Relaxed crystal structures

NaMn2O4 (P-1), relaxed in r2SCAN+U:
{"group": "P-1", "cell": {"a": 2.948, "b": 5.058, "c": 5.757, "alpha": 106.75, "beta": 91.1, "gamma": 93.61}, "sites": [["Na", "1a", 0, 0, 0], ["Mn", "1f", 0.5, 0, 0.5], ["Mn", "1g", 0, 0.5, 0.5], ["O", "2i", 0.0262, 0.2153, 0.6758], ["O", "2i", 0.4642, 0.7519, 0.6906]]}

NaMn2O4 (Cmcm), relaxed in r2SCAN+U:
{"group": "Cmcm", "cell": {"a": 2.96, "b": 9.669, "c": 9.64}, "sites": [["Na", "4c", 0, 0.3943, 0.25], ["Mn", "8f", 0, 0.1374, 0.0719], ["O", "4c", 0, 0.0704, 0.25], ["O", "4b", 0, 0.5, 0], ["O", "8f", 0, 0.2331, 0.6037]]}

NaMn2O4 (P21), relaxed in r2SCAN+U:
{"group": "P2_1", "cell": {"a": 2.94, "b": 9.669, "c": 5.023, "beta": 102.35}, "sites": [["Na", "2a", 0.4324, 0.25, 0.7949], ["Mn", "2a", 0.1846, 0.0753, 0.2914], ["Mn", "2a", 0.8729, 0.9291, 0.7327], ["O", "2a", 0.086, 0.2498, 0.1455], ["O", "2a", 0.442, 0.9864, 0.9779], ["O", "2a", 0.82, 0.105, 0.5541], ["O", "2a", 0.2615, 0.8975, 0.4806]]}

NaMn2O4 (C2/m), relaxed in r2SCAN+U:
{"group": "C2/m", "cell": {"a": 10.27, "b": 2.851, "c": 10.878, "beta": 117.55}, "sites": [["Na", "4i", 0.6797, 0, 0.3438], ["Mn", "2a", 0, 0, 0], ["Mn", "4i", 0.3381, 0, 0.1453], ["Mn", "2d", 0, 0.5, 0.5], ["O", "4i", 0.3409, 0, 0.3061], ["O", "4i", 0.6853, 0, 0.0631], ["O", "4i", 0.9712, 0, 0.1725], ["O", "4i", 0.098, 0, 0.4639]]}

NaMn2O4 (Pmma), relaxed in r2SCAN+U:
{"group": "Pmma", "cell": {"a": 8.89, "b": 2.859, "c": 6.464}, "sites": [["Na", "2a", 0, 0, 0], ["Mn", "2c", 0, 0, 0.5], ["Mn", "2f", 0.25, 0.5, 0.2821], ["O", "2e", 0.25, 0, 0.0952], ["O", "2e", 0.25, 0, 0.4817], ["O", "4j", 0.0323, 0.5, 0.301]]}

NaMn2O4 (Pm), relaxed in r2SCAN+U:
{"group": "Pm", "cell": {"a": 2.956, "b": 9.677, "c": 5.008, "beta": 103.3}, "sites": [["Na", "1b", 0.4324, 0.5, 0.7949], ["Na", "1a", 0.5866, 0, 0.2122], ["Mn", "2c", 0.1684, 0.3241, 0.286], ["Mn", "2c", 0.8744, 0.1789, 0.732], ["O", "1b", 0.0879, 0.5, 0.1458], ["O", "1a", 0.9227, 0, 0.8596], ["O", "2c", 0.4532, 0.2383, 0.9834], ["O", "2c", 0.8127, 0.3537, 0.5521], ["O", "2c", 0.2579, 0.1463, 0.4807]]}

NaMn2O4 (C2/m), relaxed in r2SCAN:
{"group": "C2/m", "cell": {"a": 10.198, "b": 2.839, "c": 10.835, "beta": 117.16}, "sites": [["Na", "4i", 0.6794, 0, 0.3423], ["Mn", "2a", 0, 0, 0], ["Mn", "4i", 0.3384, 0, 0.1451], ["Mn", "2d", 0, 0.5, 0.5], ["O", "4i", 0.3427, 0, 0.3061], ["O", "4i", 0.684, 0, 0.0634], ["O", "4i", 0.9724, 0, 0.171], ["O", "4i", 0.0982, 0, 0.4638]]}
